Relaxed structures: amorphous Zn65Sn15Al13Si7 oxide

A learned potential made each cell by melting and quenching, and DFT then relaxed it at 0 K.

A cell of the glass, with its volume free (Al6O58Si3Sn7Zn29), relaxed in r2SCAN+rVV10:
103
Lattice="10.6979 0 0 0 10.6979 0 0 0 10.6979" pbc="T T T"
O 0.257 2.732 0.052
Al 10.002 7.143 0.377
O 4.509 9.498 0.435
Sn 6.356 10.373 0.454
Zn 4.787 2.416 0.553
O 5.911 6.17 0.605
Zn 10.527 10.038 0.635
O 1.775 10.217 0.592
O 0.671 6.038 0.658
Zn 1.633 1.547 0.801
O 8.598 6.214 0.84
O 3.265 6.85 0.814
O 7.933 3.542 0.897
Zn 7.23 7.573 0.953
O 9.381 0.888 1.5
O 10.17 8.41 1.565
O 5.918 1.135 1.748
O 7.354 9.249 1.808
Zn 4.227 5.547 1.862
Zn 3.256 9.726 1.948
O 4.809 3.736 1.958
Al 8.461 4.88 1.978
Al 0.845 5.331 2.278
Zn 6.603 3.013 2.44
O 0.873 1.769 2.706
O 2.286 4.436 2.674
O 10.009 4.669 2.709
O 3.5 0.992 2.927
Si 10.013 1.314 2.964
Zn 3.384 2.884 3.05
O 4.864 9.265 3.193
O 7.29 4.841 3.281
Zn 0.329 8.207 3.327
Zn 8.419 9.491 3.331
O 2.06 9.113 3.498
O 1.089 6.448 3.641
Zn 1.818 0.337 3.744
O 10.148 10.556 3.696
Sn 5.335 0.386 3.793
O 9.065 2.322 3.803
O 4.1 6.151 3.996
O 6.045 2.267 4.156
Zn 3.689 8.121 4.172
Zn 5.916 5.512 4.38
Zn 9.901 4.006 4.52
O 9.338 8.313 4.58
Sn 2.341 5.26 4.687
O 7.2 10.436 4.707
O 3.376 3.433 5.063
Zn 7.552 2.857 5.21
O 0.906 3.95 5.38
Zn 10.431 9.786 5.529
O 4.49 0.593 5.63
O 1.556 0.628 5.664
Zn 8.14 7.61 5.869
Zn 4.975 2.461 5.978
O 6.448 6.678 6.014
O 6.048 4.162 6.094
O 3.731 8.455 6.079
Si 7.663 0.087 6.237
O 8.938 3.772 6.236
Sn 1.958 2.491 6.261
O 9.26 0.436 6.403
Zn 3.086 10.217 6.365
O 1.948 6.187 6.529
O 6.961 1.479 6.758
O 9.266 6.424 6.85
Si 6.168 5.464 7.075
O 0.455 8.957 7.124
Zn 9.557 2.147 7.243
O 7.474 9.445 7.2
Sn 3.38 7.17 7.498
O 3.564 2.489 7.6
Al 8.957 4.797 7.744
O 0.737 2.192 7.83
O 4.673 5.63 7.755
Sn 0.173 7.07 7.829
Zn 0.636 10.687 8.22
O 7.269 5.303 8.271
Zn 5.83 9.417 8.27
O 2.584 10.569 8.308
Zn 6.657 1.955 8.642
O 10.497 5.171 8.593
Al 3.652 1.176 8.839
O 8.68 3.071 8.764
Zn 4.049 4.025 8.845
O 4.389 8.256 8.802
O 5.244 0.468 8.92
O 1.926 7.368 9.023
Zn 8.672 9.398 9.044
Zn 0.886 3.691 9.222
O 9.868 7.846 9.472
O 9.958 0.121 9.556
O 5.635 3.312 9.643
O 2.501 4.704 9.612
O 6.982 8.853 9.899
Zn 2.877 9.385 9.874
O 7.51 0.956 10.107
Zn 6.793 4.766 10.254
O 3.19 1.865 10.373
Al 2.134 6.194 10.385
Sn 9.102 2.077 10.533
Zn 4.839 7.595 10.592

A cell of the glass, with its volume free (Al6O55Si3Sn6Zn28), relaxed in r2SCAN+rVV10:
98
Lattice="10.5151 0 0 0 10.5151 0 0 0 10.5151" pbc="T T T"
O 3.281 5.155 0.076
Zn 5.851 2.594 0.164
Zn 6.518 7.16 0.241
Sn 2.341 0.027 0.282
O 8.42 3.443 0.316
Zn 2.413 6.869 0.298
O 8.215 6.109 0.431
Sn 10.119 2.496 0.579
O 0.69 4.334 0.617
Zn 9.147 7.882 0.845
O 5.792 4.447 0.88
Sn 7.356 10.462 1.069
O 9.319 0.744 1.192
O 4.891 6.997 1.2
O 2.399 8.732 1.188
O 6.537 1.694 1.725
Zn 7.65 4.688 1.656
O 3.205 0.825 1.854
Sn 4.22 5.233 1.981
O 5.693 9.699 2.012
Zn 4.233 8.524 2.107
O 2.222 6.21 2.276
O 10.168 7.471 2.329
Al 1.335 4.467 2.362
O 0.408 2.695 2.513
O 2.971 3.716 2.632
Zn 4.917 0.889 2.661
O 8.223 9.627 2.772
Al 9.543 0.254 2.92
Zn 1.782 1.411 3.025
Sn 1.386 8.212 2.954
O 0.668 10.171 3.052
O 7.929 4.153 3.46
O 7.255 6.973 3.5
Zn 7.117 2.397 3.589
O 0.338 4.988 3.742
Zn 6.693 8.798 3.704
O 3.278 8.397 3.802
O 4.992 5.068 3.863
Zn 9.283 6.82 3.88
O 8.872 1.466 4.06
Zn 9.749 3.441 4.173
O 5.394 1.853 4.265
Zn 4.023 3.268 4.342
O 2.622 1.175 4.722
Sn 6.842 5.462 4.783
O 0.616 7.748 4.784
Zn 3.69 10.12 4.908
Zn 1.255 5.925 5.047
O 5.588 9.616 5.029
O 8.749 5.902 5.507
Zn 3.964 7.473 5.549
O 2.707 3.482 5.805
Zn 6.113 0.703 5.893
Zn 9.321 1.129 5.928
O 0.071 2.829 5.942
O 6.63 3.809 5.856
Al 1.688 1.881 6.052
Zn 1.096 9.054 6.13
O 2.709 6.039 6.224
O 5.731 6.74 6.2
O 0.498 0.348 6.393
O 3.041 9.024 6.414
Si 2.879 4.599 6.986
O 7.788 0.85 7.072
Zn 9.302 6.758 7.12
O 5.062 1.698 7.207
Al 5.726 3.339 7.219
Zn 10.414 3.779 7.608
O 4.395 4.466 7.595
Si 6.312 7.3 7.629
O 7.813 7.931 7.555
O 0.18 8.041 7.58
O 2.29 1.637 7.712
O 1.764 4.367 8.154
O 5.537 8.597 8.227
Zn 3.685 8.954 8.202
Zn 0.586 0.849 8.358
O 9.439 5.216 8.373
Al 3.857 1.479 8.458
Al 7.929 1.824 8.579
O 6.853 3.245 8.598
Zn 7.294 9.582 8.559
O 9.672 2.144 8.832
O 6.266 6.161 8.853
O 2.466 7.685 9.009
Si 0.921 8.197 8.991
Zn 7.782 4.817 9.33
O 3.753 10.5 9.405
Zn 4.819 4.949 9.509
O 0.899 9.787 9.471
O 7.122 0.707 9.678
O 4.186 2.69 9.691
Zn 2.342 3.544 9.947
Zn 10.097 5.558 10.183
O 0.238 7.362 10.2
O 1.37 1.768 10.386
O 7.674 8.774 10.496

A cell of the glass, with its volume free (Al6O58Si3Sn7Zn29), relaxed in r2SCAN+rVV10:
103
Lattice="10.7423 0 0 0 10.7423 0 0 0 10.7423" pbc="T T T"
Zn 5.745 9.05 0.666
O 1.534 9.933 0.948
O 6.899 10.597 0.886
O 7.666 3.615 0.992
Si 3.135 10.141 0.989
Zn 7.49 1.711 1.2
Zn 4.186 2.429 1.237
O 9.934 6.545 1.309
O 9.652 9.461 1.298
Zn 10.393 0.52 1.395
Al 8.192 6.696 1.435
Sn 0.447 8.181 1.466
O 5.238 5.354 1.638
O 7.038 8.006 1.693
O 4.019 8.876 1.686
Zn 1.181 4.865 1.806
O 3.422 0.72 1.905
O 1.873 6.749 2.008
Sn 3.858 6.795 1.955
O 2.738 3.607 2.109
O 5.739 2.32 2.349
Sn 7.944 9.683 2.496
Sn 6.631 4.184 2.595
O 8.572 0.885 2.656
O 7.925 5.711 2.923
O 0.351 1.467 2.979
Zn 2.186 1.884 3.001
O 0.952 8.711 3.374
Zn 5.278 0.858 3.532
O 0.485 4.969 3.673
O 8.847 8.411 3.745
Zn 3.74 4.09 3.768
O 3.439 6.1 3.917
O 6.482 10.109 3.856
O 7.972 3.233 4.047
Zn 1.43 6.745 4.065
Zn 2.149 9.979 4.109
Sn 9.489 1.789 4.169
Zn 9.368 4.922 4.277
O 5.591 4.28 4.352
Zn 7.547 7.163 4.362
O 3.79 0.01 4.556
O 2.79 2.637 4.706
O 5.761 7.373 4.713
Zn 10.291 8.823 4.931
Zn 1.215 3.693 5.051
Zn 5.085 9.242 5.075
Al 6.61 3.167 5.285
O 5.859 1.614 5.434
Al 4.328 6.697 5.352
O 8.978 0.399 5.452
O 10.16 3.163 5.511
O 8.795 6.189 5.664
O 0.978 10.191 5.69
Zn 7.14 0.06 5.752
O 0.858 7.439 5.775
O 3.49 8.196 5.751
Zn 3.837 1.448 5.971
O 1.988 4.673 6.535
O 7.322 3.765 6.735
O 4.525 5.511 6.659
O 9.265 8.661 6.704
O 6.007 9.674 6.791
Sn 2.003 8.891 6.914
Si 8.919 7.114 6.997
Zn 10.145 10.672 7.002
Zn 9.057 3.135 7.203
Zn 0.931 6.139 7.181
O 3.998 2.961 7.334
Si 3.404 4.481 7.329
Zn 6.407 5.318 7.404
O 3.314 10.562 7.571
O 7.438 6.942 7.746
O 9.495 1.434 8.028
O 10.003 6.53 8.13
O 2.243 7.311 8.155
O 0.754 9.843 8.306
Sn 5.078 10.101 8.481
Zn 5.37 2.598 8.8
O 3.066 4.977 8.834
O 6.252 0.892 8.986
Zn 2.039 0.344 9.126
O 6.092 4.432 9.114
O 9.529 3.869 9.224
Zn 10.337 8.593 9.182
Al 7.351 7.721 9.343
O 8.507 9.021 9.413
Al 10.118 2.18 9.487
O 5.775 8.52 9.538
O 1.12 1.937 9.679
Zn 7.958 0.079 9.815
Al 2.219 6.485 9.752
Zn 2.22 3.459 9.96
Zn 7.792 4.372 9.979
Zn 10.17 5.743 10.095
O 3.678 10.376 10.2
O 4.092 3.025 10.255
O 0.836 7.608 10.29
Zn 4.735 4.985 10.365
O 7.835 6.377 10.435
O 1.225 5.038 10.564
O 9.255 1.313 10.738
O 3.713 6.643 10.707

A cell of the glass, with its volume free (Al6O56Si3Sn6Zn29), relaxed in r2SCAN+rVV10:
100
Lattice="10.5318 0 0 0 10.5318 0 0 0 10.5318" pbc="T T T"
O 0.184 0.573 0.087
O 5.177 4.975 0.319
O 7.746 9.498 0.493
Zn 3.986 0.819 0.602
O 2.859 6.843 0.561
Zn 8.467 7.451 0.687
Si 1.32 10.103 0.7
O 5.076 2.472 0.828
Zn 0.838 6.905 0.882
O 7.881 1.53 0.955
O 4.771 8.678 0.989
Zn 4.984 6.743 1.129
O 2.95 3.893 1.382
O 0.593 8.852 1.428
O 9.843 3.959 1.605
Si 7.555 0.127 1.699
O 2.403 0.368 1.699
Zn 1.146 4.065 1.964
Zn 8.463 2.836 2.234
O 6.051 0.241 2.312
Sn 4.99 3.85 2.282
O 1.218 5.934 2.543
O 9.024 7.158 2.489
Zn 2.898 6.699 2.613
O 6.948 4.062 2.869
O 4.593 5.746 2.932
Zn 9.85 8.938 2.938
Sn 4.807 9.318 2.916
O 8.633 10.378 2.876
Zn 8.094 5.623 3.202
Zn 2.363 1.433 3.326
O 6.219 8.03 3.302
O 3.095 8.378 3.501
O 4.082 2.708 3.706
O 1.337 3.109 3.709
Zn 0.089 6.627 3.874
O 8.94 2.446 4.118
O 3.953 0.075 4.192
O 9.852 5.021 4.55
O 0.422 8.407 4.458
Al 10.346 3.343 4.632
Zn 8.43 0.591 4.726
Al 2.004 9.186 4.708
Zn 5.005 6.044 4.829
O 1.503 0.418 4.897
Zn 2.734 3.812 4.874
Al 6.975 7.975 4.861
O 7.837 6.453 4.976
Zn 7.365 3.439 5.15
Sn 4.802 1.506 5.27
O 6.752 1.557 5.531
O 5.653 4.302 5.514
O 7.695 9.414 5.517
O 3.257 5.444 5.825
O 5.544 7.607 5.907
O 0.577 2.699 6.13
Al 9.1 5.683 6.142
O 9.746 0.392 6.213
Si 0.687 1.045 6.213
O 2.486 8.644 6.318
O 3.553 2.635 6.371
O 8.484 4.091 6.6
Zn 2.057 6.72 6.735
O 4.842 0.199 6.892
O 0.326 5.765 6.859
Zn 4.351 8.817 6.903
Zn 8.967 9.041 6.933
Zn 6.865 0.282 7.22
Sn 4.538 4.33 7.184
O 8.662 6.98 7.321
Zn 6.741 7.171 7.489
O 1.482 0.721 7.603
Zn 1.038 4.164 7.667
Zn 8.596 3.025 8.133
O 5.746 5.655 8.141
Zn 1.359 9.356 8.051
O 7.021 9.049 8.176
Zn 4.013 1.222 8.289
O 2.873 4.542 8.456
Zn 10.253 7.054 8.511
O 10.007 9.131 8.544
O 7.912 1.267 8.598
O 1.737 7.41 8.559
O 5.131 3.006 8.657
O 4.426 8.205 8.812
O 10.434 3.326 8.979
Zn 0.962 1.762 9.287
Zn 9.078 10.523 9.57
O 2.846 1.859 9.724
O 7.686 4.07 9.736
Al 6.487 5.328 9.692
Al 2.954 7.911 9.727
O 5.31 0.366 9.778
Sn 5.984 9.014 9.87
Zn 6.611 2.097 9.985
O 2.279 9.55 10.022
Sn 3.708 3.654 10.091
O 9.887 6.419 10.296
Zn 9.525 4.468 10.352
O 6.768 7.001 10.356

A cell of the glass, with its volume free (Al6O58Si3Sn7Zn29), relaxed in r2SCAN+rVV10:
103
Lattice="10.7866 0 0 0 10.7866 0 0 0 10.7866" pbc="T T T"
O 3.866 5.24 0.003
Sn 5.227 8.331 0.149
O 7.251 8.046 0.154
O 1.111 2.087 0.406
O 10.346 9.85 0.718
O 6.833 2.062 0.844
Zn 8.051 6.413 0.944
O 1.509 7.337 0.981
O 0.048 4.974 1.056
O 2.175 10.39 1.211
Sn 2.99 1.537 1.48
Zn 8.358 2.921 1.515
Zn 6.341 0.408 1.713
Al 4.037 4.828 1.724
Zn 0.167 0.866 1.806
O 9.305 7.624 1.89
Si 9.378 9.236 1.913
O 5.586 5.538 2.024
O 4.776 8.377 2.048
O 8.221 4.84 2.101
O 8.011 10.073 2.129
O 4.418 0.491 2.441
O 3.449 3.311 2.401
Sn 1.15 5.969 2.37
Zn 3.376 9.576 2.551
O 3.085 5.924 2.705
O 9.485 1.838 2.815
O 1.625 1.473 3.079
Al 6.817 5.033 3.136
Zn 4.735 6.949 3.284
O 10.137 9.829 3.333
Zn 9.062 6.468 3.596
O 6.78 0.993 3.695
O 0.966 4.373 3.657
O 0.189 6.891 3.803
Sn 8.537 0.278 4.016
O 7.18 6.554 3.984
O 6.163 3.797 4.131
O 2.304 9.249 4.122
Zn 10.001 3.184 4.172
Zn 5.022 0.891 4.322
Sn 2.359 3.097 4.289
Zn 0.48 8.721 4.557
Zn 1.825 0.272 4.735
O 9.282 4.859 4.942
O 3.306 1.505 5.088
O 4.569 7.099 5.179
Zn 0.279 5.534 5.334
O 3.785 4.204 5.373
O 0.658 2.651 5.493
Si 5.396 3.837 5.546
Zn 3.592 8.804 5.507
O 8.188 9.504 5.467
O 4.926 10.122 5.467
O 8.933 1.516 5.634
Zn 6.364 6.791 5.724
O 10.536 7.78 6.109
O 0.453 10.621 6.059
O 5.593 2.38 6.276
Zn 6.46 9.647 6.283
Al 10.571 1.451 6.439
Zn 8.155 4.895 6.48
O 6.123 4.969 6.475
Zn 3.48 6.073 6.458
Al 9.01 8.4 6.567
O 1.546 5.585 6.694
Zn 7.42 2.068 6.867
Zn 3.903 1.552 6.992
O 7.863 7.04 6.989
O 2.844 8.083 7.11
Zn 1.083 7.386 7.437
O 8.443 3.51 7.741
O 2.34 2.303 7.791
Zn 1.929 4.103 7.884
Zn 10.742 10.14 8.088
O 4.368 0.168 8.242
O 10.28 1.242 8.159
O 6.435 9.176 8.186
O 3.705 5.348 8.305
O 9.194 8.93 8.253
Zn 3.295 9.401 8.385
O 6.993 1.247 8.713
Sn 7.636 7.733 8.97
Al 5.915 10.678 8.996
Zn 8.811 1.807 9.171
O 1.57 10.266 9.162
O 0.797 7.548 9.341
Zn 2.172 1.381 9.416
Zn 7.944 4.3 9.416
Si 4.861 5.329 9.443
O 5.658 6.776 9.446
O 5.984 4.166 9.529
O 1.002 4.631 9.522
O 8.64 6.104 9.762
Zn 2.395 6.362 9.983
Zn 10.542 6.123 10.135
O 3.376 8.295 10.095
Zn 5.609 2.384 10.261
O 3.764 1.959 10.499
O 9.32 3.153 10.497
O 5.663 10.259 10.679
Al 0.259 3.577 10.752
Sn 1.377 9.042 10.757

A cell of the glass, with its volume free (Al4O57Si4Sn7Zn29), relaxed in r2SCAN+rVV10:
101
Lattice="10.6543 0 0 0 10.6543 0 0 0 10.6543" pbc="T T T"
Sn 1.721 3.997 0.317
Zn 2.016 10.281 0.378
O 6.075 5.048 0.5
O 3.604 9.194 0.461
Zn 4.287 7.415 0.603
O 8.362 0.984 0.699
O 3.52 3.072 0.913
Zn 7.647 7.808 0.911
O 9.411 8.649 0.956
Zn 5.238 10.076 1.094
O 0.548 2.638 1.241
O 8.64 6.123 1.299
O 0.322 10.615 1.434
Zn 4.598 4.638 1.6
Al 7.411 4.953 1.617
O 5.886 8.135 1.593
O 8.218 3.436 1.996
O 2.686 0.562 2.135
O 1.278 5.139 2.076
O 3.676 6.414 2.293
O 5.751 0.881 2.356
O 1.415 7.931 2.393
Al 0.908 1.284 2.638
Sn 7.998 1.376 2.602
Zn 10.114 3.746 2.57
Si 2.037 6.44 2.729
Sn 10.218 9.121 2.786
Sn 3.859 2.029 2.867
O 6.492 5.465 3.057
Zn 2.612 9.448 3.135
O 9.933 1.781 3.305
O 8.522 10.151 3.331
O 4.606 3.774 3.373
Sn 5.458 7.196 3.416
O 1.951 2.403 3.713
O 4.277 8.843 3.775
O 0.922 10.234 3.915
Zn 5.436 10.366 3.917
O 7.257 7.884 3.985
Zn 6.507 3.899 4.213
O 9.882 7.658 4.205
O 1.982 6.172 4.346
O 7.361 2.111 4.365
O 10.37 4.144 4.475
Zn 1.677 4.194 4.559
O 4.285 1.201 4.73
Si 8.412 7.277 4.904
Zn 9.274 2.084 5.137
O 8.349 5.663 5.127
O 4.992 6.719 5.328
Zn 8.133 9.901 5.349
Zn 0.803 7.133 5.544
Zn 4.381 4.946 5.575
O 6.271 10.086 5.578
Zn 2.72 1.821 5.655
Si 9.532 4.728 5.746
Zn 5.988 1.456 5.862
Zn 0.624 10.362 5.892
O 2.934 3.749 5.975
O 5.856 3.707 6.034
O 9.473 0.416 6.084
Zn 5.264 8.437 6.19
O 8.359 8.057 6.334
O 8.921 3.473 6.568
O 10.578 5.629 6.585
O 0.825 8.627 6.684
O 1.523 1.124 6.926
O 7.025 1.609 7.487
Zn 8.906 1.057 7.792
Sn 6.899 3.604 7.79
O 2.542 5.658 7.839
Zn 3.366 3.849 7.874
O 5.025 9.218 7.85
O 7.331 5.527 7.969
Zn 8.476 7.138 8.053
Zn 0.6 5.19 8.33
Al 0.783 8.392 8.409
Al 1.373 1.492 8.643
O 4.989 3.34 8.708
O 10.319 7.107 8.883
O 2.421 8.019 8.885
Zn 6.59 9.359 8.852
O 1.867 3.191 9.024
O 8.265 10.301 9.031
Si 3.04 6.538 9.092
Zn 3.721 9.657 9.099
O 10.311 1.485 9.227
O 4.591 6.792 9.414
O 2.742 0.727 9.501
Zn 6.329 6.002 9.522
O 0.611 9.741 9.488
O 7.809 3.12 9.558
O 7.368 7.729 9.615
Zn 7.068 1.38 9.796
Zn 4.278 1.966 9.904
O 5.505 0.377 10.082
O 10.594 4.657 10.105
Zn 9.536 2.991 10.347
O 2.496 5.808 10.462
Sn 9.669 10.38 10.461
Zn 9.909 6.462 10.643
